Relaxed structures from a DFT study of these cases:
- (cyclopentadienyl)tris(dimethylamido)hafnium adsorbed on a full inhibitor layer of 1,2,4-triazole (bound by triazole + OH* → C2H2N3* + H2O; 3.4 per nm²) on amorphous SiO2 with 4.1 OH per nm²
- the reaction [C2H2N3]* + HfCp(NMe2)3 → NMe2* + [C2H2N3]Hf(C5H5)(NMe2)2 (HfCp(NMe2)3 = (cyclopentadienyl)tris(dimethylamido)hafnium) at a full inhibitor layer of 1,2,4-triazole (bound by triazole + OH* → C2H2N3* + H2O; 3.4 per nm²) on amorphous SiO2 with 4.1 OH per nm²
- the reaction O-H* + HfCp(NMe2)3 → O-Hf(C5H5)(NMe2)2* + HNMe2 (HfCp(NMe2)3 = (cyclopentadienyl)tris(dimethylamido)hafnium) at a full inhibitor layer of 1,2,4-triazole (bound by triazole + OH* → C2H2N3* + H2O; 3.4 per nm²) on amorphous SiO2 with 4.1 OH per nm²
- (cyclopentadienyl)tris(dimethylamido)hafnium adsorbed on a full inhibitor layer of 1,2,4-triazole (bound by triazole + OH* → C2H2N3* + H2O; 3.4 per nm²), less one molecule per cell, on amorphous SiO2 with 4.1 OH per nm²
- the reaction O-H* + HfCp(NMe2)3 → O-Hf(C5H5)(NMe2)2* + HNMe2 (HfCp(NMe2)3 = (cyclopentadienyl)tris(dimethylamido)hafnium) at a full inhibitor layer of 1,2,4-triazole (bound by triazole + OH* → C2H2N3* + H2O; 3.4 per nm²), less one molecule per cell, on amorphous SiO2 with 4.1 OH per nm²
- the reaction [C2H2N3]* + HfCp(NMe2)3 → NMe2* + [C2H2N3]Hf(C5H5)(NMe2)2 (HfCp(NMe2)3 = (cyclopentadienyl)tris(dimethylamido)hafnium) at a full inhibitor layer of 1,2,4-triazole (bound by triazole + OH* → C2H2N3* + H2O; 3.4 per nm²), less one molecule per cell, on amorphous SiO2 with 4.1 OH per nm²

They can include metastable forms and reference structures, such as a clean host or a free molecule. Learned potentials proposed many of the starting structures, and made any amorphous part.

A slab (C8H16N12O56Si29), relaxed in r2SCAN+rVV10 with the first 34 atoms held:
121
Lattice="12.0481 0 0 -0.1842 12.0409 0 0 0 27.5" pbc="T T F"
H 6.495 8.504 6
H 1.397 2.37 6.221
H 5.891 4.253 6.189
H 11.44 11.547 6.235
O 0.269 11.591 6.618
O 0.771 2.226 6.933
O 8.161 3.645 7.092
H 10.633 4.226 7.212
Si 6.606 3.958 7.436
Si 6.571 8.685 7.449
Si 0.771 0.764 7.654
O 7.192 10.182 7.743
H 2.94 4.14 7.884
Si 9.444 3.98 8.027
O 5.941 2.668 8.148
O 7.549 7.546 8.092
O 5.076 8.57 8.086
O 2.237 0.405 8.21
O 6.488 5.182 8.481
O 9.145 0.083 8.704
O 11.695 0.874 8.784
O 9.067 5.368 8.81
O 3.884 10.753 8.875
O 9.703 2.679 8.951
Si 7.654 6.183 8.968
Si 7.948 10.878 9
Si 3.326 0.06 9.347
Si 10.2 1.178 9.301
Si 4.285 9.267 9.312
O 8.806 9.659 9.647
O 2.968 8.441 9.835
O 6.863 11.426 10.101
O 5.329 9.28 10.562
O 2.308 11.819 10.685
Si 3.011 4.298 9.331
O 3.052 5.894 9.461
O 4.476 1.155 9.658
Si 5.359 2.509 9.659
O 4.368 3.728 9.994
O 1.783 3.632 10.159
O 7.315 6.453 10.522
Si 2.869 7.022 10.568
O 6.536 2.613 10.778
O 10.328 1.088 10.903
Si 9.198 9.453 11.207
O 1.416 6.795 11.252
O 10.696 9.971 11.414
O 11.714 3.268 11.571
O 4.129 7.047 11.6
Si 1.281 3.33 11.673
O 9.017 7.949 11.741
Si 7.117 11.476 11.716
O 9.032 3.149 11.781
Si 10.446 2.34 11.938
Si 4.992 8.398 11.928
Si 7.587 2.441 11.995
Si 7.69 7.041 11.979
Si 1.971 0.311 12.11
O 7.927 0.862 12.088
O 8.177 10.34 12.091
O 1.958 1.942 12.206
O 0.28 11.849 12.261
O 6.423 7.933 12.526
O 1.67 4.594 12.65
Si 1.158 6.141 12.71
Si 11.418 10.611 12.706
O 5.904 11.285 12.788
O 4.036 9.269 12.908
O 8.044 5.893 13.031
O 2.69 11.612 13.229
O 11.669 6.192 13.254
O 0.286 9.395 13.252
O 10.75 1.761 13.41
O 7.006 2.816 13.467
O 1.899 7.194 13.72
O 10.294 11.213 13.71
Si 3.32 10.304 13.938
Si 1.122 8.518 14.313
Si 10.209 0.611 14.408
Si 5.863 11.39 14.423
O 9.152 4.049 14.528
Si 8.533 5.544 14.548
O 8.76 1.148 14.849
Si 7.388 1.987 14.826
Si 11.316 6.526 14.82
O 6.237 0.841 14.93
O 2.276 9.485 14.878
O 4.449 10.848 14.943
H 10.007 3.88 14.987
O 9.741 6.579 14.991
N 6.938 10.246 15.223
O 0.015 7.883 15.332
N 11.758 3.957 15.543
H 5.573 8.614 15.511
O 7.327 5.74 15.583
C 6.565 9.013 15.644
N 8.253 10.43 15.557
N 0.039 5.27 15.781
N 11.13 0.508 15.885
N 0.097 11.874 15.856
H 0.819 2.22 15.966
C 0.751 3.294 16.011
H 7.363 6.606 16.051
C 8.579 9.302 16.146
N 7.566 8.394 16.227
N 7.182 2.87 16.308
H 5.089 3.338 16.406
C 1.264 5.286 16.37
N 1.732 4.071 16.534
H 9.571 9.127 16.532
H 1.755 6.202 16.655
C 6.059 3.378 16.879
C 0.476 11.913 17.12
C 10.883 0.895 17.161
N 8.235 3.085 17.165
H 10.001 1.463 17.427
H 1.404 11.465 17.444
N 11.854 0.511 17.962
N 6.323 3.911 18.048
C 7.66 3.706 18.173
H 8.228 4.017 19.036

A slab (C19H39HfN15O56Si29), relaxed in r2SCAN+rVV10 with the first 34 atoms held:
159
Lattice="12.0481 0 0 -0.1842 12.0409 0 0 0 30" pbc="T T F"
H 6.495 8.504 6
H 1.397 2.37 6.221
H 5.891 4.253 6.189
H 11.44 11.547 6.235
O 0.269 11.591 6.618
O 0.771 2.226 6.933
O 8.161 3.645 7.092
H 10.633 4.226 7.212
Si 6.606 3.958 7.436
Si 6.571 8.685 7.449
Si 0.771 0.764 7.654
O 7.192 10.182 7.744
H 2.94 4.14 7.884
Si 9.444 3.98 8.027
O 5.941 2.668 8.148
O 7.549 7.546 8.092
O 5.076 8.57 8.086
O 2.237 0.405 8.21
O 6.488 5.182 8.481
O 9.145 0.083 8.704
O 11.695 0.874 8.784
O 9.067 5.368 8.81
O 3.884 10.753 8.875
O 9.703 2.679 8.951
Si 7.654 6.183 8.968
Si 7.948 10.878 9.001
Si 3.326 0.06 9.346
Si 10.2 1.178 9.301
Si 4.285 9.267 9.312
O 8.806 9.659 9.647
O 2.968 8.441 9.835
O 6.863 11.426 10.101
O 5.329 9.28 10.562
O 2.308 11.819 10.685
Si 3 4.3 9.332
O 3.002 5.893 9.49
O 4.478 1.163 9.664
Si 5.358 2.522 9.669
O 4.37 3.748 9.987
O 1.788 3.591 10.14
O 7.297 6.471 10.515
Si 2.835 7.033 10.592
O 6.507 2.659 10.832
O 10.312 1.083 10.902
Si 9.222 9.441 11.194
O 1.388 6.824 11.291
O 10.736 9.919 11.371
O 11.717 3.263 11.531
O 4.113 7.054 11.608
Si 1.282 3.322 11.661
Si 7.134 11.462 11.713
O 9.041 3.16 11.771
O 8.987 7.954 11.761
Si 10.454 2.349 11.919
Si 4.96 8.419 11.928
Si 7.602 2.457 12.011
Si 7.645 7.055 11.977
Si 1.989 0.313 12.119
O 7.884 0.871 12.071
O 8.256 10.384 12.079
O 1.964 1.943 12.211
O 0.296 11.837 12.223
O 6.398 7.978 12.528
O 1.663 4.596 12.613
Si 11.497 10.549 12.645
Si 1.112 6.126 12.738
O 5.964 11.18 12.814
O 3.981 9.285 12.881
O 7.899 5.897 13.041
H 4.747 4.135 13.148
O 0.407 9.35 13.126
O 2.719 11.634 13.244
O 11.626 6.153 13.282
O 10.767 1.754 13.381
O 7.167 2.782 13.559
O 10.406 11.119 13.715
H 5.519 5.616 13.756
O 1.876 7.143 13.765
C 4.743 4.883 13.951
H 3.774 5.375 13.951
Si 3.308 10.301 13.957
H 8.289 9.053 14.206
Si 10.344 0.55 14.346
Si 1.118 8.497 14.308
Si 5.892 11.332 14.44
H 4.062 2.464 14.578
O 9.253 4.281 14.567
Si 8.403 5.667 14.59
O 8.808 0.837 14.735
H 4.555 7.453 14.704
Si 7.501 1.786 14.81
Si 11.139 6.618 14.778
O 9.558 6.838 14.831
O 6.206 0.83 14.882
O 2.233 9.511 14.88
O 4.475 10.802 14.949
C 8.113 9.544 15.147
H 5.905 3.878 15.233
O -0.1 7.968 15.239
N 4.967 4.262 15.265
N 7.146 10.478 15.317
C 4.02 3.15 15.432
H 3.004 3.545 15.494
H 9.373 3.892 15.47
N 0.592 0.247 15.591
N 0.151 4.194 15.584
O 7.211 5.729 15.632
N 11.313 0.544 15.797
C 4.357 7.45 15.762
N 11.708 5.424 15.942
H 2.739 5.923 15.97
H 4.243 2.603 16.345
N 8.79 9.355 16.258
N 7.619 2.465 16.427
C 3.396 6.646 16.43
H 5.805 8.942 16.563
N 7.197 10.911 16.629
C 0.446 3.65 16.749
C 5.012 8.236 16.731
C 1.035 0.031 16.815
H 0.875 2.662 16.816
N 8.796 3.062 16.834
H 1.881 11.81 17.005
C 11.062 0.46 17.125
Hf 5.732 5.87 17.104
C 8.189 10.205 17.129
C 11.755 5.524 17.293
H 8.928 5.899 17.263
H 10.081 0.625 17.543
H 6.159 1.31 17.492
C 7.069 1.886 17.536
H 3.127 4.194 17.65
N 0.102 0.154 17.796
N 0.187 4.426 17.837
H 11.44 6.413 17.82
C 3.464 6.942 17.807
C 4.462 7.92 17.993
C 8.838 2.83 18.126
C 8.674 6.398 18.193
H 9.118 7.406 18.166
H 8.488 10.306 18.162
N 5.09 4.397 18.43
N 7.242 6.443 18.386
C 3.726 3.899 18.508
N 7.803 2.093 18.602
H 3.695 2.799 18.579
H 2.871 6.482 18.581
H 9.654 3.195 18.734
H 4.752 8.364 18.93
H 9.163 5.846 19.013
H 3.213 4.276 19.407
C 5.736 4.06 19.692
H 6.784 4.347 19.688
C 6.973 7.008 19.698
H 7.222 8.081 19.741
H 5.687 2.982 19.889
H 5.929 6.887 19.983
H 5.236 4.562 20.535
H 7.572 6.508 20.471

A slab (C17H32HfN14O56Si29), relaxed in r2SCAN+rVV10 with the first 34 atoms held:
149
Lattice="12.0481 0 0 -0.1842 12.0409 0 0 0 30" pbc="T T F"
H 6.495 8.504 6
H 1.397 2.37 6.221
H 5.891 4.253 6.189
H 11.44 11.547 6.236
O 0.269 11.591 6.618
O 0.771 2.226 6.933
O 8.161 3.645 7.092
H 10.633 4.226 7.212
Si 6.606 3.958 7.436
Si 6.571 8.685 7.449
Si 0.771 0.764 7.654
O 7.192 10.182 7.744
H 2.94 4.14 7.884
Si 9.444 3.98 8.027
O 5.941 2.668 8.148
O 7.549 7.546 8.092
O 5.076 8.57 8.086
O 2.237 0.405 8.21
O 6.488 5.182 8.481
O 9.145 0.083 8.704
O 11.695 0.874 8.784
O 9.067 5.368 8.81
O 3.884 10.753 8.875
O 9.703 2.679 8.951
Si 7.654 6.183 8.968
Si 7.948 10.878 9.001
Si 3.326 0.06 9.346
Si 10.2 1.178 9.301
Si 4.285 9.267 9.312
O 8.806 9.659 9.647
O 2.968 8.441 9.835
O 6.863 11.426 10.101
O 5.329 9.28 10.562
O 2.308 11.819 10.685
Si 3.008 4.312 9.329
O 3.021 5.905 9.474
O 4.471 1.163 9.661
Si 5.349 2.521 9.652
O 4.37 3.747 9.987
O 1.793 3.625 10.151
O 7.335 6.443 10.542
Si 2.851 7.031 10.59
O 6.541 2.65 10.749
O 10.323 1.099 10.906
Si 9.221 9.444 11.201
O 1.41 6.796 11.301
O 10.726 9.944 11.412
O 11.736 3.291 11.542
O 4.128 7.05 11.603
O 9.046 3.178 11.736
Si 1.304 3.338 11.671
Si 7.133 11.468 11.705
O 8.986 7.958 11.78
Si 10.461 2.38 11.905
Si 4.961 8.424 11.931
Si 7.598 2.479 11.95
Si 7.646 7.05 12.017
Si 1.993 0.317 12.12
O 7.864 0.886 12.092
O 8.26 10.4 12.073
O 1.975 1.949 12.203
O 0.294 11.866 12.256
O 6.401 7.998 12.526
O 1.708 4.589 12.656
Si 11.449 10.613 12.694
Si 1.178 6.133 12.77
O 5.942 11.129 12.756
O 3.963 9.281 12.872
O 7.862 5.963 13.17
O 0.338 9.41 13.222
O 2.72 11.639 13.246
O 10.748 1.84 13.395
O 7.078 2.887 13.434
O 11.714 6.114 13.373
O 10.329 11.248 13.701
O 1.924 7.204 13.753
Si 3.326 10.311 13.956
H 8.351 9.131 14.201
Si 1.147 8.54 14.319
Si 10.26 0.663 14.37
Si 5.889 11.343 14.376
O 6.141 0.868 14.671
Si 7.375 1.897 14.691
O 9.092 4.262 14.708
Si 8.42 5.755 14.716
O 8.753 1.072 14.797
O 9.666 6.837 14.841
Si 11.233 6.631 14.856
O 2.268 9.531 14.901
O 4.502 10.793 14.937
H 5.704 8.156 15.123
C 8.21 9.704 15.101
H 4.213 5.967 15.33
O 0.008 7.958 15.312
N 7.177 10.568 15.265
H 9.802 4.096 15.374
H 5.4 3.925 15.594
N 0.365 0.041 15.816
N 11.161 0.608 15.853
O 7.393 6.03 15.88
C 5.131 7.872 15.991
N 11.775 5.518 16.114
C 4.365 6.698 16.111
N 7.101 2.782 16.166
N 8.985 9.685 16.16
C 6.129 3.672 16.346
N 11.286 4.258 16.348
N 7.287 11.129 16.525
C 8.377 10.567 16.996
C 10.808 0.79 17.147
C 0.642 5.79 17.078
H 1.166 6.73 17.127
C 0.49 11.985 17.093
C 5.096 8.555 17.23
N 7.891 2.728 17.282
H 9.859 1.23 17.426
C 11.948 3.871 17.425
H 9.467 6.118 17.414
C 3.852 6.64 17.427
H 5.57 9.5 17.449
H 1.434 11.573 17.415
N 6.235 4.225 17.54
H 10.059 7.785 17.583
Hf 6.408 6.519 17.728
H 3.253 5.84 17.835
H 11.794 2.906 17.88
N 0.782 4.779 17.906
N 11.767 0.39 17.955
H 8.75 10.808 17.977
C 7.329 3.604 18.08
C 9.477 6.989 18.07
C 4.296 7.792 18.118
N 8.127 7.418 18.369
H 10.009 6.699 18.991
H 7.699 3.817 19.069
H 4.086 8.038 19.147
H 8.877 9.189 19.228
C 8.141 8.402 19.432
H 7.162 8.869 19.556
N 6.097 5.995 19.746
H 3.982 5.809 19.786
C 4.865 5.518 20.348
H 8.146 5.87 20.252
H 4.85 4.418 20.429
H 8.423 7.963 20.399
C 7.163 5.655 20.67
H 7.137 4.585 20.945
H 4.753 5.906 21.372
H 7.063 6.201 21.621

A slab (C8H16N12O56Si29), relaxed in r2SCAN+rVV10 with the first 34 atoms held:
121
Lattice="12.0481 0 0 -0.1842 12.0409 0 0 0 27.5" pbc="T T F"
H 6.495 8.504 6
H 1.397 2.37 6.221
H 5.891 4.253 6.189
H 11.44 11.547 6.235
O 0.269 11.591 6.618
O 0.771 2.226 6.933
O 8.161 3.645 7.092
H 10.633 4.226 7.212
Si 6.606 3.958 7.436
Si 6.571 8.685 7.449
Si 0.771 0.764 7.654
O 7.192 10.182 7.743
H 2.94 4.14 7.884
Si 9.444 3.98 8.027
O 5.941 2.668 8.148
O 7.549 7.546 8.092
O 5.076 8.57 8.086
O 2.237 0.405 8.21
O 6.488 5.182 8.481
O 9.145 0.083 8.704
O 11.695 0.874 8.784
O 9.067 5.368 8.81
O 3.884 10.753 8.875
O 9.703 2.679 8.951
Si 7.654 6.183 8.968
Si 7.948 10.878 9
Si 3.326 0.06 9.347
Si 10.2 1.178 9.301
Si 4.285 9.267 9.312
O 8.806 9.659 9.647
O 2.968 8.441 9.835
O 6.863 11.426 10.101
O 5.329 9.28 10.562
O 2.308 11.819 10.685
Si 3.012 4.298 9.331
O 3.056 5.894 9.46
O 4.476 1.154 9.658
Si 5.359 2.508 9.659
O 4.368 3.727 9.995
O 1.784 3.633 10.159
O 7.315 6.453 10.523
Si 2.87 7.022 10.567
O 6.536 2.612 10.778
O 10.328 1.088 10.902
O 1.417 6.795 11.247
Si 9.196 9.453 11.207
O 10.695 9.971 11.414
O 11.713 3.269 11.57
O 4.129 7.047 11.6
Si 1.28 3.331 11.673
O 9.016 7.948 11.742
Si 7.117 11.476 11.716
O 9.032 3.149 11.782
Si 10.446 2.34 11.937
Si 4.993 8.398 11.928
Si 7.587 2.441 11.995
Si 7.689 7.04 11.98
Si 1.971 0.312 12.11
O 7.928 0.862 12.089
O 8.175 10.339 12.092
O 1.956 1.943 12.207
O 0.28 11.849 12.262
O 6.422 7.933 12.527
O 1.668 4.595 12.65
Si 1.156 6.143 12.705
Si 11.417 10.611 12.706
O 5.902 11.287 12.788
O 4.037 9.269 12.909
O 8.042 5.891 13.033
O 11.665 6.2 13.244
O 2.69 11.612 13.229
O 0.285 9.395 13.252
O 10.75 1.761 13.408
O 7.006 2.815 13.468
O 1.898 7.194 13.717
O 10.293 11.212 13.711
Si 3.32 10.304 13.937
Si 1.121 8.517 14.311
Si 10.211 0.611 14.408
Si 5.862 11.391 14.423
O 9.144 4.041 14.534
Si 8.53 5.539 14.55
Si 7.391 1.988 14.828
Si 11.316 6.525 14.813
O 6.241 0.841 14.932
O 8.763 1.149 14.851
O 2.276 9.485 14.877
O 4.447 10.85 14.943
H 10.016 3.877 14.965
O 9.742 6.572 14.992
N 6.935 10.245 15.222
O 0.015 7.881 15.331
N 11.768 3.952 15.493
H 5.571 8.615 15.514
N 8.253 10.428 15.548
O 7.325 5.737 15.586
C 6.564 9.013 15.644
N 0.046 5.261 15.757
N 0.103 11.874 15.85
N 11.139 0.514 15.88
H 0.84 2.21 15.86
C 0.769 3.283 15.934
H 7.363 6.607 16.049
C 8.58 9.3 16.135
N 7.567 8.393 16.221
N 7.181 2.867 16.313
C 1.278 5.268 16.331
H 5.084 3.316 16.407
N 1.753 4.051 16.462
H 9.575 9.122 16.513
H 1.768 6.18 16.631
C 6.051 3.357 16.885
C 10.912 0.932 17.15
C 0.5 11.94 17.107
N 8.228 3.08 17.177
H 10.037 1.511 17.414
H 1.429 11.494 17.428
N 11.893 0.56 17.946
N 6.305 3.875 18.064
C 7.643 3.68 18.192
H 8.202 3.984 19.063

A slab (C19H39HfN15O56Si29), relaxed in r2SCAN+rVV10 with the first 34 atoms held:
159
Lattice="12.0481 0 0 -0.1842 12.0409 0 0 0 30" pbc="T T F"
H 6.495 8.504 6
H 1.397 2.37 6.221
H 5.891 4.253 6.189
H 11.44 11.547 6.236
O 0.269 11.591 6.618
O 0.771 2.226 6.933
O 8.161 3.645 7.092
H 10.633 4.226 7.212
Si 6.606 3.958 7.436
Si 6.571 8.685 7.449
Si 0.771 0.764 7.654
O 7.192 10.182 7.744
H 2.94 4.14 7.884
Si 9.444 3.98 8.027
O 5.941 2.668 8.148
O 7.549 7.546 8.092
O 5.076 8.57 8.086
O 2.237 0.405 8.21
O 6.488 5.182 8.481
O 9.145 0.083 8.704
O 11.695 0.874 8.784
O 9.067 5.368 8.81
O 3.884 10.753 8.875
O 9.703 2.679 8.951
Si 7.654 6.183 8.968
Si 7.948 10.878 9.001
Si 3.326 0.06 9.346
Si 10.2 1.178 9.301
Si 4.285 9.267 9.312
O 8.806 9.659 9.647
O 2.968 8.441 9.835
O 6.863 11.426 10.101
O 5.329 9.28 10.562
O 2.308 11.819 10.685
Si 2.995 4.312 9.332
O 2.974 5.901 9.504
O 4.472 1.164 9.663
Si 5.348 2.524 9.656
O 4.365 3.75 9.985
O 1.778 3.597 10.132
O 7.345 6.421 10.53
Si 2.805 7.04 10.613
O 6.539 2.64 10.766
O 10.352 1.104 10.904
Si 9.223 9.474 11.203
O 1.364 6.816 11.331
O 10.708 10.02 11.43
O 11.742 3.301 11.606
O 4.107 7.056 11.602
Si 1.319 3.355 11.669
O 9.041 7.966 11.72
Si 7.137 11.492 11.711
O 9.06 3.183 11.758
Si 10.469 2.368 11.919
Si 4.997 8.385 11.919
Si 7.612 2.474 11.959
Si 7.737 7.032 11.966
Si 2.003 0.324 12.122
O 7.936 0.891 12.069
O 8.195 10.356 12.089
O 1.972 1.954 12.199
O 0.322 11.844 12.352
O 6.439 7.896 12.488
O 1.741 4.618 12.619
Si 1.179 6.16 12.837
Si 11.434 10.605 12.753
O 5.945 11.293 12.802
O 4.114 9.295 12.922
O 8.138 5.923 13.049
O 2.801 11.665 13.199
O 0.265 9.363 13.279
O 10.734 1.797 13.405
O 7.079 2.879 13.442
O 11.845 6.138 13.655
O 2.059 7.265 13.683
O 10.275 11.222 13.741
Si 3.395 10.349 13.928
H 11.988 3.69 14.177
Si 1.215 8.531 14.295
H 6.934 8.601 14.347
Si 10.228 0.642 14.403
Si 5.89 11.472 14.423
Si 8.621 5.713 14.594
O 9.15 4.166 14.739
Si 7.396 2.012 14.78
O 2.312 9.581 14.834
O 6.175 0.957 14.861
O 8.752 1.134 14.856
O 9.845 6.691 14.998
O 4.506 10.886 14.961
C 0.363 3.823 15.153
C 7.162 9.168 15.236
N 7.099 10.518 15.278
Si 11.437 6.545 15.366
O 0.283 7.925 15.439
O 7.37 5.98 15.583
H 9.213 3.918 15.684
N 1.066 2.927 15.826
N 0.092 11.858 15.822
N 11.152 0.529 15.877
N 0.169 4.954 15.853
H 7.382 6.827 16.077
H 2.689 6.886 16.094
N 7.162 2.871 16.292
N 7.499 8.668 16.404
H 5.039 2.89 16.499
N 7.386 10.916 16.571
H 9.934 8.467 16.697
C 5.999 3.129 16.932
C 1.297 3.553 16.995
C 10.984 0.984 17.141
N 8.189 3.267 17.107
N 0.767 4.764 17.072
C 0.541 11.947 17.055
C 2.797 7.044 17.156
C 7.628 9.78 17.183
N 11.154 6.819 17.264
H 1.477 11.495 17.347
H 10.123 1.569 17.433
H 9.131 6.178 17.434
H 11.469 8.922 17.448
H 10.323 4.874 17.53
C 10.653 8.204 17.474
H 2.004 9.099 17.454
H 1.845 3.123 17.819
H 3.716 5.128 17.831
C 10.123 5.909 17.807
N 11.982 0.609 17.912
C 2.443 8.208 17.877
N 6.21 3.674 18.11
C 3.341 6.112 18.067
C 7.562 3.738 18.169
H 7.916 9.745 18.222
H 10.163 8.27 18.445
Hf 0.866 6.42 18.731
H 11.513 3.463 18.899
H 10.087 5.969 18.902
H 8.103 4.135 19.014
C 2.765 7.986 19.238
C 3.323 6.691 19.35
H 0.624 9.533 19.468
C -0.03 3.552 19.859
H 0.632 2.68 19.958
N 0.68 4.809 19.981
N -0.092 7.645 20.114
H 2.62 8.678 20.052
H 11.045 9.56 20.128
C -0.014 9.09 20.231
H 3.67 6.222 20.257
H 11.255 3.461 20.648
H 9.961 7.571 20.843
H 10.909 6.086 21.067
C 10.967 7.174 21.066
H 0.374 9.392 21.217
C 1.288 4.893 21.3
H 2.108 4.169 21.418
H 1.678 5.893 21.493
H 0.549 4.678 22.086
H 11.209 7.505 22.087

A slab (C8H20N10O56Si29), relaxed in r2SCAN+rVV10 with the first 34 atoms held:
123
Lattice="12.0481 0 0 -0.1842 12.0409 0 0 0 30" pbc="T T F"
H 6.495 8.504 6
H 1.397 2.37 6.221
H 5.891 4.253 6.189
H 11.44 11.547 6.235
O 0.269 11.591 6.618
O 0.771 2.226 6.933
O 8.161 3.645 7.092
H 10.633 4.226 7.212
Si 6.606 3.958 7.436
Si 6.571 8.685 7.449
Si 0.771 0.764 7.654
O 7.192 10.182 7.744
H 2.94 4.14 7.884
Si 9.444 3.98 8.027
O 5.941 2.668 8.148
O 7.549 7.546 8.092
O 5.076 8.57 8.086
O 2.237 0.405 8.21
O 6.488 5.182 8.481
O 9.145 0.083 8.704
O 11.695 0.874 8.784
O 9.067 5.368 8.81
O 3.884 10.753 8.875
O 9.703 2.679 8.951
Si 7.654 6.183 8.968
Si 7.948 10.878 9.001
Si 3.326 0.06 9.346
Si 10.2 1.178 9.301
Si 4.285 9.267 9.312
O 8.806 9.659 9.647
O 2.968 8.441 9.835
O 6.863 11.426 10.101
O 5.329 9.28 10.562
O 2.308 11.819 10.685
Si 3.01 4.297 9.33
O 3.013 5.89 9.484
O 4.475 1.159 9.661
Si 5.359 2.514 9.66
O 4.376 3.74 9.991
O 1.792 3.587 10.134
O 7.297 6.455 10.516
Si 2.846 7.029 10.586
O 6.538 2.62 10.781
O 10.336 1.102 10.901
Si 9.193 9.449 11.21
O 1.405 6.806 11.295
O 10.689 9.961 11.432
O 11.732 3.29 11.567
O 4.121 7.051 11.602
Si 1.304 3.323 11.659
O 9.004 7.943 11.732
Si 7.122 11.479 11.715
O 9.044 3.165 11.791
Si 10.464 2.362 11.924
Si 4.984 8.399 11.928
Si 7.602 2.444 11.985
Si 7.673 7.043 11.969
Si 1.968 0.302 12.112
O 7.942 0.866 12.073
O 8.178 10.342 12.097
O 1.956 1.932 12.21
O 0.279 11.833 12.249
O 6.416 7.94 12.529
O 1.74 4.581 12.615
Si 11.437 10.589 12.716
Si 1.18 6.113 12.752
O 5.913 11.308 12.799
O 4.043 9.274 12.917
O 8.006 5.878 13.013
O 0.316 9.381 13.248
O 2.691 11.605 13.229
O 11.719 6.067 13.343
O 10.778 1.776 13.39
O 7.035 2.796 13.474
O 1.92 7.176 13.75
O 10.34 11.208 13.753
Si 3.305 10.295 13.945
Si 1.115 8.486 14.338
Si 10.268 0.631 14.398
Si 5.858 11.382 14.432
Si 8.546 5.665 14.534
H -0.045 3.705 14.589
O 9.221 4.179 14.578
O 8.8 1.135 14.833
Si 7.415 1.946 14.808
Si 11.303 6.467 14.894
O 9.711 6.769 14.86
O 2.268 9.48 14.888
O 4.439 10.854 14.947
O 6.255 0.828 14.972
N 6.931 10.245 15.24
O -0.012 7.888 15.331
H 9.402 3.905 15.498
H 5.573 8.607 15.516
C 0.237 3.951 15.61
O 7.359 5.809 15.611
N 8.234 10.451 15.615
N 0.501 0.291 15.714
H 1.328 3.864 15.705
C 6.554 9.021 15.68
N 11.229 0.641 15.853
N 11.817 5.276 15.971
H 7.388 6.669 16.094
C 8.548 9.341 16.242
N 7.293 2.854 16.299
H 11.836 3.203 16.272
N 7.54 8.427 16.313
H 5.196 3.028 16.667
H 9.531 9.178 16.653
C 0.95 0.364 16.952
C 6.201 3.223 17.009
N 8.406 3.239 17.008
H 1.978 0.142 17.193
C 10.985 0.891 17.16
C 11.956 5.572 17.387
H 10.015 1.199 17.518
H 11.536 6.551 17.623
H 0.961 5.575 17.698
N 0.027 0.729 17.881
H 11.431 4.82 17.988
N 6.535 3.822 18.129
C 7.889 3.81 18.078
H 8.516 4.232 18.849
